Relaxed point defects in MgB7 (Imma)

Each is one defect in a periodic cell, named by the atoms that it adds and removes. Nearby atoms may have rearranged, and its site needn't be the most stable one. Unless it was free, the lattice is the bulk crystal's, which may come from another functional.

Fe in place of one B atom (B111FeMg16, charge -1), loosely relaxed in r2SCAN:
128
Lattice="-5.9572 0 -8.1004 -5.9572 0 8.1004 0 10.4365 0" pbc="T T T"
B -5.957 6.919 -7.965
B -5.957 8.634 -7.966
B -6.879 5.884 -6.797
B -5.035 5.884 -6.797
B -5.957 4.367 -6.674
Fe -5.956 0.759 -6.228
Mg -5.958 7.852 -5.171
B -5.957 3.729 -4.914
B -5.957 1.831 -4.674
B -7.449 0.844 -4.441
B -4.465 0.845 -4.441
B -7.462 4.431 -4.415
B -4.452 4.431 -4.415
B -8.933 1.742 -3.876
B -2.98 1.742 -3.876
B -8.928 3.487 -3.862
B -2.985 3.487 -3.862
B -7.469 6.048 -3.698
B -4.445 6.048 -3.698
B -7.464 9.628 -3.697
B -4.45 9.628 -3.698
B -5.957 6.709 -3.128
B -5.957 8.963 -3.122
B -9.852 0.665 -2.738
B -7.989 0.657 -2.746
B -3.925 0.657 -2.746
B -2.061 0.665 -2.738
Mg -5.957 2.794 -2.681
B -9.859 4.547 -2.741
B -2.055 4.547 -2.741
B -8.009 4.562 -2.736
B -3.905 4.563 -2.736
B -8.937 6.082 -2.629
B -2.977 6.082 -2.629
B -8.938 9.568 -2.645
B -2.976 9.568 -2.645
Mg -7.446 7.831 -2.041
Mg -4.468 7.831 -2.041
B -5.957 6.096 -1.429
B -5.957 9.575 -1.435
B -6.887 0.658 -1.332
B -5.027 0.658 -1.332
B -6.893 4.583 -1.317
B -5.02 4.583 -1.316
Mg -9.099 2.532 -1.075
Mg -2.815 2.531 -1.074
B -8.929 8.954 -0.968
B -2.986 8.954 -0.968
B -8.935 6.7 -0.946
B -2.979 6.7 -0.946
B -10.444 6.017 -0.386
B -7.428 6.047 -0.365
B -4.486 6.047 -0.365
B -1.469 6.017 -0.386
B -10.438 9.594 -0.393
B -7.429 9.618 -0.374
B -4.486 9.618 -0.374
B -1.476 9.594 -0.393
B -5.957 1.734 -0.216
B -5.957 3.494 -0.205
B -5.957 6.963 0.199
B -5.957 8.703 0.196
B -10.442 0.77 0.407
B -7.421 0.812 0.35
B -4.493 0.812 0.35
B -1.473 0.77 0.407
B -10.447 4.405 0.353
B -7.427 4.412 0.356
B -4.487 4.413 0.356
B -1.467 4.405 0.353
B -8.917 1.444 0.936
B -2.997 1.443 0.937
B -8.93 3.757 0.922
B -2.984 3.758 0.922
Mg -9.076 7.88 1.08
Mg -2.839 7.88 1.081
B -6.885 5.889 1.318
B -5.029 5.889 1.318
B -10.949 9.607 1.278
B -0.965 9.607 1.278
B -6.888 9.773 1.311
B -5.025 9.772 1.311
B -5.957 0.86 1.414
B -5.957 4.36 1.42
Mg -10.443 2.637 1.962
Mg -7.45 2.608 2.012
Mg -4.464 2.608 2.011
Mg -1.471 2.637 1.962
B -8.929 0.868 2.613
B -2.984 0.868 2.614
B -8.94 4.362 2.614
B -2.973 4.362 2.614
B -9.863 5.892 2.717
B -8.008 5.889 2.718
B -3.906 5.889 2.718
B -2.05 5.892 2.718
B -9.891 9.757 2.71
B -8.011 9.777 2.72
B -3.903 9.777 2.72
B -2.023 9.757 2.71
Mg -5.957 7.823 2.921
B -5.957 1.476 3.098
B -5.957 3.737 3.109
B -7.466 0.813 3.678
B -4.447 0.813 3.678
B -7.469 4.404 3.679
B -4.445 4.404 3.679
B -8.933 6.963 3.839
B -2.981 6.963 3.839
B -8.933 8.708 3.848
B -2.981 8.708 3.848
B -7.468 6.033 4.401
B -4.446 6.033 4.401
B -7.465 9.624 4.405
B -4.449 9.624 4.405
B -5.957 6.686 4.969
B -5.957 8.963 4.963
Mg -5.958 2.554 5.145
Mg -7.439 7.828 6.067
Mg -4.475 7.828 6.067
B -5.957 6.05 6.646
B -5.957 9.572 6.652
B -6.878 0.672 6.808
B -5.036 0.672 6.808
B -6.882 4.527 6.762
B -5.032 4.527 6.762
B -5.957 3.46 7.908
B -5.957 1.704 8.036

Fe in place of one B atom (B111FeMg16, charge +1, atomic moments summing to 1.6 μB), loosely relaxed in r2SCAN:
128
Lattice="-5.9572 0 -8.1004 -5.9572 0 8.1004 0 10.4365 0" pbc="T T T"
B -5.957 6.954 -7.902
B -5.957 8.699 -7.9
B -5.96 0.836 -6.814
B -6.894 5.876 -6.787
B -5.02 5.876 -6.787
B -6.91 9.779 -6.79
B -5.009 9.779 -6.79
B -5.957 4.347 -6.7
Mg -7.385 2.527 -5.975
Mg -4.529 2.529 -5.975
Mg -5.958 7.653 -5.192
Fe -5.951 0.17 -4.969
B -5.957 3.928 -4.992
B -7.665 0.789 -4.361
B -4.244 0.786 -4.36
B -7.49 4.411 -4.397
B -4.424 4.411 -4.397
B -8.989 1.764 -3.833
B -2.922 1.764 -3.833
B -8.951 3.499 -3.839
B -2.963 3.499 -3.838
B -7.478 6.04 -3.686
B -4.436 6.039 -3.686
B -7.521 9.623 -3.677
B -4.391 9.621 -3.677
Mg -5.957 2.38 -3.154
B -5.957 6.675 -3.119
B -5.957 9.005 -3.148
B -9.897 0.676 -2.718
B -8.068 0.676 -2.689
B -3.846 0.674 -2.688
B -2.016 0.674 -2.72
B -9.869 4.569 -2.726
B -8.014 4.566 -2.716
B -3.899 4.566 -2.716
B -2.044 4.569 -2.726
B -8.94 6.093 -2.622
B -2.974 6.092 -2.621
B -8.969 9.564 -2.609
B -2.945 9.562 -2.608
Mg -7.442 7.835 -2.025
Mg -4.472 7.835 -2.024
Mg -1.478 7.823 -2.01
B -5.957 6.088 -1.415
B -5.957 9.607 -1.441
B -6.893 0.681 -1.32
B -5.022 0.681 -1.32
B -6.889 4.56 -1.32
B -5.025 4.56 -1.319
Mg -8.884 2.69 -1.091
Mg -3.031 2.69 -1.089
B -8.935 6.701 -0.941
B -2.979 6.701 -0.94
B -8.941 8.959 -0.929
B -2.973 8.958 -0.928
B -10.443 6.033 -0.363
B -7.428 6.039 -0.359
B -4.486 6.039 -0.359
B -1.471 6.033 -0.363
B -10.442 9.625 -0.37
B -7.431 9.637 -0.37
B -4.483 9.637 -0.371
B -1.474 9.627 -0.369
B -5.958 1.754 -0.204
B -5.957 3.493 -0.201
B -5.957 6.967 0.202
B -5.957 8.715 0.188
B -10.422 0.839 0.326
B -1.496 0.842 0.324
B -7.428 0.834 0.36
B -4.488 0.834 0.359
B -10.443 4.392 0.367
B -7.434 4.408 0.37
B -4.481 4.408 0.37
B -1.471 4.392 0.367
B -8.935 1.52 0.931
B -2.982 1.52 0.932
B -8.958 3.711 0.961
B -2.956 3.711 0.961
Mg -8.879 7.798 1.091
Mg -3.036 7.799 1.092
B -6.885 5.894 1.324
B -5.028 5.894 1.324
B -6.877 9.784 1.308
B -5.036 9.785 1.308
B -5.957 0.876 1.421
B -5.957 4.367 1.425
Mg -7.429 2.628 2.014
Mg -4.484 2.627 2.014
B -8.875 0.889 2.61
B -3.038 0.89 2.612
B -8.939 4.351 2.622
B -2.975 4.352 2.622
B -9.854 5.883 2.724
B -8.005 5.885 2.729
B -3.909 5.886 2.729
B -2.06 5.884 2.724
B -9.81 9.78 2.715
B -7.978 9.773 2.723
B -3.936 9.775 2.724
B -2.101 9.784 2.715
Mg -5.957 7.808 2.958
B -5.957 1.486 3.111
B -5.957 3.754 3.119
B -7.435 0.826 3.682
B -4.479 0.827 3.683
B -7.461 4.413 3.689
B -4.452 4.413 3.689
B -8.924 6.958 3.845
B -2.99 6.959 3.845
B -8.912 8.693 3.849
B -3.001 8.695 3.848
B -7.46 6.04 4.412
B -4.454 6.041 4.412
B -7.455 9.625 4.411
B -4.459 9.627 4.412
B -5.957 6.703 4.988
B -5.957 8.957 4.984
Mg -5.957 2.63 5.149
Mg -4.479 7.823 6.089
B -5.957 6.078 6.677
B -5.958 9.581 6.677
B -6.882 0.677 6.765
B -5.034 0.676 6.765
B -6.888 4.556 6.78
B -5.025 4.556 6.78
B -5.959 1.752 7.874
B -5.957 3.484 7.888

Fe in place of one B atom (B111FeMg16, charge +3, atomic moments summing to 2 μB), loosely relaxed in r2SCAN:
128
Lattice="-5.9572 0 -8.1004 -5.9572 0 8.1004 0 10.4365 0" pbc="T T T"
B -5.957 6.932 -7.89
B -5.957 8.678 -7.882
B -5.957 0.839 -6.848
B -6.901 5.85 -6.787
B -5.013 5.85 -6.787
B -6.906 9.77 -6.783
B -5.008 9.77 -6.783
B -5.957 4.321 -6.747
Mg -7.422 2.563 -5.991
Mg -4.492 2.563 -5.991
Mg -5.957 7.656 -5.2
Fe -5.957 0.334 -4.964
B -5.957 4.07 -5.029
B -7.513 4.4 -4.393
B -4.401 4.4 -4.393
B -7.692 0.802 -4.344
B -4.221 0.802 -4.344
B -9.011 1.768 -3.822
B -2.903 1.768 -3.822
B -8.958 3.492 -3.842
B -2.955 3.492 -3.842
B -7.47 6.031 -3.684
B -4.444 6.031 -3.684
B -7.515 9.63 -3.679
B -4.4 9.631 -3.679
B -5.957 9.013 -3.153
B -5.957 6.678 -3.122
Mg -5.957 2.652 -2.858
B -9.907 0.669 -2.72
B -8.072 0.685 -2.677
B -3.842 0.686 -2.677
B -2.007 0.67 -2.72
B -9.867 4.563 -2.729
B -8.015 4.559 -2.713
B -3.899 4.56 -2.713
B -2.047 4.563 -2.729
B -8.941 6.086 -2.621
B -2.973 6.086 -2.621
B -8.966 9.567 -2.61
B -2.948 9.568 -2.61
Mg -10.433 7.812 -2.01
Mg -7.439 7.834 -2.021
Mg -4.475 7.834 -2.021
Mg -1.481 7.812 -2.01
B -5.957 6.088 -1.417
B -5.957 9.605 -1.442
B -6.892 0.68 -1.319
B -5.022 0.68 -1.319
B -6.888 4.561 -1.315
B -5.026 4.561 -1.315
Mg -8.94 2.682 -1.09
Mg -2.974 2.682 -1.089
B -8.935 6.693 -0.94
B -2.979 6.693 -0.94
B -8.936 8.954 -0.932
B -2.978 8.954 -0.933
B -10.44 6.021 -0.371
B -7.429 6.036 -0.362
B -4.485 6.036 -0.362
B -1.474 6.021 -0.371
B -10.435 9.613 -0.364
B -7.431 9.633 -0.371
B -4.483 9.633 -0.371
B -1.48 9.613 -0.364
B -5.957 1.75 -0.202
B -5.957 3.491 -0.197
B -5.957 6.963 0.197
B -5.957 8.71 0.186
B -10.41 0.833 0.323
B -1.504 0.833 0.323
B -7.429 0.826 0.36
B -4.485 0.826 0.36
B -10.433 4.381 0.351
B -7.433 4.405 0.368
B -4.481 4.405 0.368
B -1.481 4.381 0.351
B -8.936 1.519 0.934
B -2.978 1.519 0.934
B -8.95 3.708 0.952
B -2.964 3.708 0.952
Mg -8.804 7.788 1.083
Mg -3.11 7.788 1.083
B -6.886 5.889 1.32
B -5.028 5.889 1.32
B -6.877 9.78 1.307
B -5.037 9.78 1.307
B -5.957 0.871 1.422
B -5.957 4.366 1.426
Mg -7.418 2.628 2.002
Mg -4.496 2.628 2.002
B -8.868 0.885 2.606
B -3.046 0.885 2.606
B -8.926 4.347 2.614
B -2.988 4.347 2.614
B -9.854 5.868 2.719
B -8.001 5.881 2.728
B -3.913 5.881 2.728
B -2.059 5.868 2.719
B -9.816 9.786 2.719
B -7.977 9.768 2.719
B -3.937 9.768 2.719
B -2.098 9.786 2.719
Mg -5.957 7.796 2.953
B -5.957 1.487 3.105
B -5.957 3.753 3.116
B -7.43 0.821 3.683
B -4.484 0.821 3.683
B -7.458 4.41 3.684
B -4.456 4.41 3.684
B -8.934 6.95 3.839
B -2.98 6.95 3.839
B -8.922 8.688 3.838
B -2.992 8.688 3.837
B -7.463 6.036 4.412
B -4.451 6.036 4.412
B -7.459 9.616 4.408
B -4.455 9.616 4.408
B -5.957 6.694 4.988
B -5.957 8.95 4.992
Mg -5.957 2.635 5.135
B -5.957 6.069 6.677
B -5.957 9.56 6.693
B -6.877 0.661 6.765
B -5.037 0.661 6.765
B -6.891 4.549 6.771
B -5.022 4.549 6.771
B -5.957 1.752 7.852
B -5.957 3.474 7.869

Fe in place of one B atom (B111FeMg16, charge -3), loosely relaxed in r2SCAN:
128
Lattice="-5.9572 0 -8.1004 -5.9572 0 8.1004 0 10.4365 0" pbc="T T T"
B -5.961 6.945 -7.894
B -5.965 8.689 -7.883
B -6.888 5.872 -6.781
B -5.03 5.875 -6.781
B -6.889 9.769 -6.775
B -5.032 9.768 -6.763
B -5.958 0.856 -6.674
B -5.958 4.345 -6.685
Mg -5.868 7.918 -5.09
B -5.946 1.48 -4.974
B -5.956 3.729 -4.996
B -7.476 0.816 -4.395
B -4.387 0.85 -4.407
B -7.467 4.39 -4.413
B -4.436 4.386 -4.416
B -2.932 3.476 -3.886
B -8.949 1.722 -3.839
B -8.941 3.468 -3.838
B -7.463 6.023 -3.692
B -4.44 6.015 -3.685
B -7.476 9.643 -3.672
B -4.403 9.701 -3.618
B -5.948 6.65 -3.112
B -5.954 9.082 -3.05
Mg -5.861 2.676 -2.924
B -3.632 0.782 -2.787
B -9.897 0.638 -2.736
B -8.075 0.649 -2.699
B -9.867 4.544 -2.725
B -8.011 4.543 -2.722
B -3.901 4.536 -2.727
B -2.043 4.541 -2.733
B -8.932 6.071 -2.621
B -2.979 6.065 -2.62
B -8.958 9.556 -2.623
B -2.909 9.596 -2.633
Mg -10.428 7.807 -2.019
Mg -7.435 7.838 -2.041
Mg -1.493 7.819 -2.025
Mg -4.478 7.866 -2.013
Fe -5.061 0.72 -1.633
B -5.956 6.09 -1.41
B -7.006 0.669 -1.303
B -6.887 4.565 -1.306
B -5.038 4.573 -1.311
B -6.032 9.524 -1.342
Mg -8.678 2.501 -1.076
Mg -3.406 2.483 -1.077
B -8.937 6.702 -0.932
B -2.977 6.677 -0.944
B -8.963 8.917 -0.925
B -2.967 8.968 -0.943
B -10.445 6.026 -0.362
B -7.43 6.034 -0.358
B -4.497 6.036 -0.359
B -1.471 6.021 -0.367
B -4.499 9.59 -0.35
B -1.468 9.613 -0.358
B -10.454 9.594 -0.349
B -7.478 9.59 -0.334
B -6.011 1.743 -0.236
B -5.994 3.49 -0.168
B -5.973 6.948 0.236
B -5.961 8.662 0.241
B -4.498 0.792 0.299
B -10.446 0.801 0.366
B -7.464 0.785 0.371
B -1.471 0.809 0.351
B -10.446 4.392 0.355
B -7.433 4.417 0.38
B -4.501 4.402 0.367
B -1.47 4.386 0.351
B -2.978 1.437 0.949
B -8.95 1.452 0.949
B -8.939 3.73 0.935
B -2.98 3.736 0.927
Mg -8.784 7.882 1.1
Mg -3.112 7.897 1.057
B -6.889 5.89 1.333
B -5.035 5.877 1.334
B -6.898 9.744 1.316
B -5.021 9.743 1.324
B -5.961 0.853 1.39
B -5.968 4.361 1.438
Mg -10.419 2.596 2.027
Mg -7.423 2.58 1.99
Mg -4.491 2.575 1.964
Mg -1.492 2.589 2.013
B -8.906 0.838 2.594
B -2.981 0.855 2.635
B -2.981 4.34 2.621
B -8.926 4.359 2.615
B -9.866 5.879 2.724
B -8.012 5.898 2.73
B -3.903 5.874 2.73
B -2.048 5.869 2.723
B -7.984 9.745 2.723
B -3.915 9.767 2.735
B -2.048 9.774 2.74
B -9.868 9.777 2.753
Mg -5.97 7.905 2.911
B -5.934 1.46 3.084
B -5.95 3.721 3.118
B -7.398 0.782 3.629
B -4.453 0.807 3.684
B -7.456 4.414 3.677
B -4.446 4.388 3.689
B -2.974 6.944 3.842
B -8.941 6.955 3.856
B -8.928 8.704 3.869
B -2.973 8.691 3.851
B -8.812 1.74 4.144
B -7.464 6.033 4.411
B -4.445 6.023 4.409
B -7.423 9.58 4.377
B -4.447 9.595 4.411
B -5.953 6.702 4.972
B -5.942 8.918 4.983
Mg -6.05 2.542 5.155
B -7.876 0.649 5.303
B -5.957 6.072 6.676
B -5.953 9.554 6.686
B -6.854 0.647 6.765
B -5.022 0.639 6.79
B -6.881 4.542 6.768
B -5.028 4.544 6.772
B -5.951 1.72 7.89
B -5.954 3.468 7.887

Fe in place of one B atom (B111FeMg16, charge -2, atomic moments summing to 0.9 μB), loosely relaxed in r2SCAN:
128
Lattice="-5.9572 0 -8.1004 -5.9572 0 8.1004 0 10.4365 0" pbc="T T T"
B -5.968 6.953 -7.897
B -5.974 8.697 -7.887
B -6.894 5.879 -6.782
B -5.037 5.885 -6.783
B -6.892 9.777 -6.77
B -5.04 9.773 -6.766
B -5.96 0.864 -6.673
B -5.962 4.356 -6.684
Mg -5.918 7.903 -5.097
B -5.945 1.495 -4.988
B -5.958 3.73 -4.991
B -7.467 0.822 -4.386
B -4.388 0.868 -4.448
B -7.468 4.395 -4.414
B -4.439 4.397 -4.424
B -2.934 3.5 -3.901
B -8.944 1.731 -3.829
B -8.943 3.477 -3.84
B -7.469 6.025 -3.694
B -4.444 6.022 -3.693
B -7.48 9.645 -3.662
B -4.422 9.726 -3.636
B -5.951 6.65 -3.115
B -5.96 9.077 -3.042
B -3.645 0.86 -2.851
Mg -5.814 2.593 -2.921
B -9.891 0.65 -2.724
B -8.06 0.651 -2.696
B -8.015 4.547 -2.727
B -3.897 4.544 -2.737
B -9.873 4.552 -2.727
B -2.043 4.553 -2.741
B -8.94 6.074 -2.623
B -2.981 6.074 -2.628
B -8.959 9.562 -2.61
B -2.954 9.652 -2.617
Mg -7.451 7.828 -2.05
Mg -1.512 7.84 -2.022
Mg -4.48 7.857 -2.018
Fe -4.982 0.615 -1.606
B -5.96 6.083 -1.418
B -6.969 0.648 -1.299
B -6.888 4.554 -1.32
B -5.036 4.566 -1.323
B -6.054 9.484 -1.322
Mg -8.722 2.514 -1.092
Mg -3.37 2.503 -1.045
B -2.984 6.673 -0.95
B -8.942 6.697 -0.935
B -8.966 8.926 -0.919
B -2.993 9.006 -0.929
B -10.452 6.034 -0.364
B -7.433 6.026 -0.365
B -4.5 6.032 -0.366
B -1.476 6.029 -0.368
B -1.477 9.632 -0.356
B -10.461 9.601 -0.348
B -7.482 9.586 -0.317
B -4.52 9.555 -0.283
B -5.975 1.72 -0.245
B -5.98 3.477 -0.186
B -5.977 6.933 0.232
B -1.474 4.394 0.349
B -5.982 8.643 0.268
B -10.446 0.806 0.364
B -7.45 0.79 0.374
B -4.488 0.776 0.351
B -1.472 0.821 0.357
B -10.45 4.402 0.351
B -7.43 4.407 0.366
B -4.499 4.402 0.361
B -8.945 1.462 0.935
B -8.938 3.74 0.923
B -2.983 3.747 0.931
B -2.972 1.434 0.97
Mg -8.807 7.858 1.097
Mg -3.092 7.876 1.062
B -6.89 5.876 1.323
B -5.037 5.871 1.326
B -6.905 9.742 1.337
B -5.956 0.854 1.403
B -5.965 4.353 1.426
B -5.041 9.735 1.367
Mg -10.425 2.614 2.001
Mg -7.428 2.593 1.99
Mg -4.479 2.584 1.982
Mg -1.495 2.604 2.014
B -8.905 0.856 2.576
B -8.928 4.374 2.604
B -2.985 4.35 2.622
B -2.975 0.86 2.651
B -9.868 5.892 2.718
B -8.013 5.909 2.721
B -3.91 5.88 2.729
B -2.054 5.877 2.722
B -9.872 9.792 2.746
B -8.005 9.759 2.732
B -2.05 9.778 2.747
B -3.916 9.768 2.757
Mg -5.961 7.878 2.93
B -5.932 1.472 3.09
B -5.953 3.729 3.11
B -7.395 0.794 3.626
B -4.449 0.814 3.695
B -7.454 4.429 3.669
B -4.451 4.398 3.687
B -2.979 6.951 3.847
B -8.946 6.97 3.854
B -8.945 8.726 3.878
B -2.976 8.697 3.863
B -8.802 1.774 4.112
B -7.467 6.047 4.405
B -4.453 6.033 4.41
B -7.438 9.616 4.395
B -4.451 9.61 4.426
B -5.963 6.713 4.978
B -5.954 8.938 4.992
Mg -6.025 2.582 5.159
B -7.887 0.686 5.299
Mg -4.48 7.816 6.087
B -5.965 6.082 6.674
B -5.965 9.567 6.686
B -6.859 0.669 6.768
B -5.027 0.65 6.791
B -6.886 4.551 6.765
B -5.034 4.554 6.771
B -5.952 1.732 7.896
B -5.958 3.479 7.888

Fe in place of one B atom (B111FeMg16, atomic moments summing to 1 μB), loosely relaxed in r2SCAN:
128
Lattice="-5.9572 0 -8.1004 -5.9572 0 8.1004 0 10.4365 0" pbc="T T T"
B -5.969 6.956 -7.903
B -5.975 8.699 -7.897
B -6.894 5.878 -6.785
B -5.039 5.886 -6.787
B -6.891 9.777 -6.776
B -5.044 9.772 -6.775
B -5.961 0.867 -6.68
B -5.963 4.356 -6.685
Mg -5.912 7.874 -5.106
B -5.945 1.509 -5.009
B -5.957 3.72 -4.99
B -4.394 0.879 -4.505
B -7.454 0.824 -4.405
B -7.464 4.39 -4.42
B -4.444 4.397 -4.434
B -2.941 3.512 -3.911
B -8.931 1.736 -3.839
B -8.939 3.477 -3.849
B -7.477 6.018 -3.701
B -4.442 6.017 -3.702
B -7.467 9.648 -3.66
B -4.435 9.748 -3.65
B -5.952 6.611 -3.112
B -5.954 9.093 -3.024
B -3.699 0.882 -2.924
Mg -5.804 2.515 -2.918
B -9.865 0.666 -2.713
B -8.009 0.662 -2.704
B -9.873 4.548 -2.734
B -8.013 4.543 -2.735
B -3.896 4.544 -2.749
B -2.042 4.558 -2.75
B -8.944 6.067 -2.626
B -2.979 6.073 -2.641
B -8.936 9.573 -2.596
B -2.987 9.689 -2.611
Mg -7.466 7.804 -2.073
Mg -4.466 7.821 -2.054
Mg -1.515 7.847 -2.021
Fe -4.831 0.461 -1.534
B -5.963 6.064 -1.418
B -6.883 0.616 -1.286
B -6.89 4.53 -1.331
B -5.032 4.547 -1.331
B -6.042 9.425 -1.277
Mg -8.838 2.591 -1.121
Mg -3.222 2.638 -1.115
B -2.993 6.651 -0.957
B -8.942 6.685 -0.943
B -8.955 8.928 -0.915
B -3.017 9.029 -0.907
B -10.454 6.033 -0.369
B -7.435 6.008 -0.37
B -4.506 6.022 -0.367
B -1.471 6.031 -0.37
B -10.459 9.603 -0.355
B -1.478 9.642 -0.36
B -7.474 9.562 -0.291
B -5.941 1.683 -0.208
B -5.962 3.45 -0.204
B -4.527 9.465 -0.185
B -5.985 6.905 0.232
B -10.451 4.405 0.348
B -1.476 4.392 0.346
B -6.012 8.606 0.305
B -4.527 0.729 0.441
B -10.445 0.806 0.354
B -7.425 0.781 0.384
B -1.468 0.824 0.352
B -7.427 4.382 0.353
B -4.498 4.389 0.357
B -2.982 1.444 0.916
B -8.932 1.468 0.901
B -8.935 3.739 0.917
B -2.987 3.736 0.924
Mg -8.847 7.805 1.093
Mg -2.963 7.802 1.093
B -6.893 5.848 1.315
B -5.036 5.855 1.319
B -5.97 0.834 1.443
B -5.962 4.332 1.416
B -6.912 9.717 1.371
B -5.061 9.697 1.426
Mg -10.432 2.622 1.968
Mg -7.439 2.605 2.003
Mg -4.47 2.596 2.01
Mg -1.496 2.608 2.005
B -8.907 0.859 2.548
B -2.979 0.843 2.633
B -2.986 4.347 2.618
B -8.93 4.378 2.595
B -9.87 5.894 2.712
B -8.011 5.907 2.715
B -3.913 5.876 2.724
B -2.057 5.873 2.718
B -9.877 9.794 2.732
B -8.025 9.761 2.743
B -2.042 9.77 2.744
B -3.909 9.753 2.779
Mg -5.937 7.807 2.952
B -5.931 1.473 3.106
B -5.955 3.731 3.107
B -7.407 0.806 3.629
B -4.436 0.813 3.701
B -7.453 4.432 3.663
B -4.452 4.397 3.683
B -2.979 6.949 3.849
B -8.949 6.975 3.852
B -8.959 8.733 3.883
B -2.966 8.696 3.876
B -8.811 1.795 4.086
B -4.456 6.031 4.408
B -7.465 6.051 4.4
B -7.453 9.636 4.414
B -4.44 9.62 4.447
B -5.965 6.708 4.985
B -5.959 8.953 4.993
Mg -5.984 2.618 5.164
B -7.913 0.723 5.304
Mg -4.479 7.819 6.085
B -5.966 6.083 6.668
B -5.969 9.573 6.677
B -6.864 0.683 6.763
B -5.026 0.658 6.782
B -6.889 4.553 6.763
B -5.035 4.555 6.769
B -5.952 1.737 7.891
B -5.959 3.482 7.886

Fe in place of one B atom (B111FeMg16, charge +2, atomic moments summing to 2.6 μB), loosely relaxed in r2SCAN:
128
Lattice="-5.9572 0 -8.1004 -5.9572 0 8.1004 0 10.4365 0" pbc="T T T"
B -5.957 6.943 -7.907
B -5.957 8.681 -7.904
B -5.957 0.821 -6.828
B -6.895 5.871 -6.791
B -5.019 5.871 -6.791
B -6.908 9.758 -6.795
B -5.006 9.758 -6.795
B -5.957 4.344 -6.704
Mg -7.394 2.552 -5.97
Mg -4.52 2.552 -5.97
Mg -5.957 7.619 -5.196
Fe -5.957 0.22 -4.97
B -5.957 3.929 -4.994
B -7.49 4.415 -4.401
B -4.423 4.416 -4.4
B -7.67 0.787 -4.35
B -4.244 0.787 -4.349
B -8.995 1.77 -3.828
B -2.919 1.77 -3.828
B -8.951 3.501 -3.844
B -2.963 3.501 -3.844
B -7.476 6.042 -3.688
B -4.438 6.043 -3.688
B -7.521 9.62 -3.676
B -4.393 9.62 -3.676
B -5.957 9.001 -3.152
B -5.957 6.686 -3.119
Mg -5.958 2.587 -3.021
B -9.899 0.677 -2.719
B -8.066 0.683 -2.681
B -3.848 0.683 -2.68
B -2.015 0.678 -2.719
B -9.869 4.567 -2.73
B -8.014 4.565 -2.722
B -3.9 4.565 -2.722
B -2.045 4.567 -2.73
B -8.939 6.091 -2.624
B -2.975 6.091 -2.624
B -8.967 9.567 -2.609
B -2.947 9.568 -2.609
Mg -7.439 7.832 -2.019
Mg -4.475 7.832 -2.019
Mg -1.479 7.815 -2.012
B -5.957 6.087 -1.419
B -5.957 9.606 -1.44
B -6.89 0.681 -1.321
B -5.024 0.681 -1.321
B -6.888 4.559 -1.321
B -5.026 4.559 -1.321
Mg -8.918 2.704 -1.089
Mg -2.997 2.704 -1.089
B -8.936 6.696 -0.944
B -2.978 6.696 -0.944
B -8.936 8.954 -0.932
B -2.978 8.953 -0.932
B -10.442 6.028 -0.366
B -7.429 6.036 -0.363
B -4.486 6.036 -0.363
B -1.472 6.028 -0.366
B -10.434 9.617 -0.37
B -7.431 9.634 -0.369
B -4.483 9.634 -0.369
B -1.48 9.617 -0.37
B -5.957 1.752 -0.202
B -5.957 3.491 -0.201
B -5.957 6.964 0.198
B -5.957 8.711 0.188
B -10.416 0.833 0.327
B -1.498 0.833 0.327
B -7.431 0.829 0.361
B -4.483 0.829 0.361
B -10.443 4.39 0.364
B -7.434 4.405 0.367
B -4.48 4.405 0.367
B -1.471 4.39 0.364
B -8.943 1.522 0.939
B -2.971 1.522 0.939
B -8.958 3.711 0.959
B -2.956 3.711 0.959
Mg -8.845 7.767 1.086
Mg -3.068 7.767 1.086
B -6.886 5.89 1.319
B -5.028 5.89 1.319
B -6.877 9.782 1.31
B -5.037 9.781 1.31
B -5.957 0.875 1.423
B -5.957 4.367 1.423
Mg -7.426 2.632 2.01
Mg -4.488 2.632 2.01
B -8.876 0.884 2.611
B -3.038 0.884 2.611
B -8.938 4.353 2.619
B -2.976 4.353 2.619
B -9.854 5.885 2.722
B -8.004 5.885 2.727
B -3.91 5.885 2.727
B -2.06 5.885 2.722
B -9.809 9.776 2.719
B -7.974 9.771 2.721
B -3.94 9.771 2.721
B -2.105 9.776 2.719
Mg -5.957 7.79 2.957
B -5.957 1.495 3.109
B -5.957 3.757 3.114
B -7.434 0.827 3.685
B -4.48 0.827 3.685
B -7.461 4.413 3.686
B -4.453 4.413 3.686
B -8.924 6.957 3.844
B -2.99 6.957 3.845
B -8.911 8.69 3.843
B -3.003 8.69 3.843
B -7.461 6.039 4.411
B -4.453 6.039 4.411
B -7.457 9.623 4.411
B -4.457 9.623 4.411
B -5.957 6.698 4.986
B -5.957 8.957 4.99
Mg -5.958 2.656 5.143
Mg -4.478 7.815 6.088
B -5.957 6.074 6.673
B -5.957 9.571 6.683
B -6.878 0.672 6.767
B -5.036 0.672 6.767
B -6.889 4.553 6.777
B -5.025 4.553 6.777
B -5.957 1.755 7.866
B -5.957 3.483 7.886
